Relaxed crystal structures

ScBr2Cl (C2/m), relaxed in r2SCAN+rVV10:
{"group": "C2/m", "cell": {"a": 6.648, "b": 11.205, "c": 6.599, "beta": 109.03}, "sites": [["Sc", "4g", 0, 0.1641, 0], ["Br", "8j", 0.2464, 0.1732, 0.7567], ["Cl", "4i", 0.2103, 0, 0.2275]]}

ScI3 (R-3), relaxed in r2SCAN+rVV10:
{"group": "R-3", "cell": {"a": 7.173, "c": 20.403}, "sites": [["Sc", "6c", 0, 0, 0.3336], ["I", "18f", 0.3459, 0.0007, 0.0818]]}

ScGaI6 (R3), relaxed in r2SCAN+rVV10:
{"group": "R3", "cell": {"a": 7.102, "c": 20.304}, "sites": [["Sc", "3a", 0, 0, 0.3333], ["Ga", "3a", 0, 0, 0.6656], ["I", "9b", 0.352, 0.0102, 0.0797], ["I", "9b", 0.6535, 0.0073, 0.9185]]}

Sc2Sb3Te3I9 (P31m), relaxed in r2SCAN+rVV10:
{"group": "P31m", "cell": {"a": 7.299, "c": 13.855}, "sites": [["Sc", "2b", "1/3", "2/3", 0], ["I", "3c", 0.3495, 0, 0.1201], ["I", "3c", 0.65, 0, 0.8816], ["Te", "3c", 0.6677, 0, 0.3641], ["Sb", "1a", 0, 0, 0.4876], ["Sb", "2b", "1/3", "2/3", 0.486], ["I", "3c", 0.333, 0, 0.6359]]}

Sc2Sb3Te3Br9 (P31m), relaxed in r2SCAN+rVV10:
{"group": "P31m", "cell": {"a": 7.014, "c": 13.03}, "sites": [["Sc", "2b", "1/3", "2/3", 0], ["Br", "3c", 0.3662, 0, 0.1158], ["Br", "3c", 0.635, 0, 0.8883], ["Te", "3c", 0.6682, 0, 0.3691], ["Sb", "1a", 0, 0, 0.5068], ["Sb", "2b", "1/3", "2/3", 0.5041], ["Br", "3c", 0.3322, 0, 0.6499]]}

SnI2 (P-3m1), relaxed in r2SCAN+rVV10:
{"group": "P-3m1", "cell": {"a": 4.474, "c": 7.032}, "sites": [["Sn", "1a", 0, 0, 0], ["I", "2d", "1/3", "2/3", 0.2647]]}

Sc2Sn3I8Br4 (C2/m), relaxed in r2SCAN+rVV10:
{"group": "C2/m", "cell": {"a": 7.195, "b": 12.831, "c": 13.782, "beta": 89.06}, "sites": [["Sc", "4g", 0, 0.3268, 0], ["I", "4i", 0.3494, 0, 0.1144], ["Br", "8j", 0.8081, 0.1888, 0.1084], ["Sn", "2c", 0, 0, 0.5], ["Sn", "4h", 0, 0.3341, 0.5], ["I", "4i", 0.6694, 0, 0.354], ["I", "8j", 0.6654, 0.3327, 0.3554]]}

Sc2Sn3I8Br4 (P2), relaxed in r2SCAN+rVV10:
{"group": "P2", "cell": {"a": 7.385, "b": 13.097, "c": 6.787, "beta": 86.79}, "sites": [["Sc", "1a", 0, 0, 0], ["Sc", "1c", 0.5, 0.5226, 0], ["Sn", "1a", 0, 0.3666, 0], ["Sn", "1c", 0.5, 0.8336, 0], ["Sn", "1c", 0.5, 0.179, 0], ["I", "2e", 0.2986, 0.0118, 0.2627], ["I", "2e", 0.839, 0.1684, 0.2532], ["Br", "2e", 0.8334, 0.8668, 0.2224], ["Br", "2e", 0.7884, 0.5154, 0.2154], ["I", "2e", 0.3368, 0.3621, 0.2663], ["I", "2e", 0.3283, 0.6683, 0.2596]]}

Sc2Sn3I8Br4 (P-1), relaxed in r2SCAN+rVV10:
{"group": "P-1", "cell": {"a": 7.523, "b": 12.711, "c": 6.762, "alpha": 90.65, "beta": 88.11, "gamma": 91.77}, "sites": [["Sc", "2i", 0.4955, 0.1494, 0.0015], ["Sn", "2i", -0.0064, 0.3152, -0.006], ["Sn", "1e", 0.5, 0.5, 0], ["Br", "2i", 0.3609, -0.003, 0.2305], ["Br", "2i", 0.7747, 0.1642, 0.2207], ["I", "2i", 0.819, 0.8575, 0.2367], ["I", "2i", 0.3331, 0.3101, 0.2576], ["I", "2i", 0.3479, 0.6892, 0.2647], ["I", "2i", 0.827, 0.503, 0.2769]]}
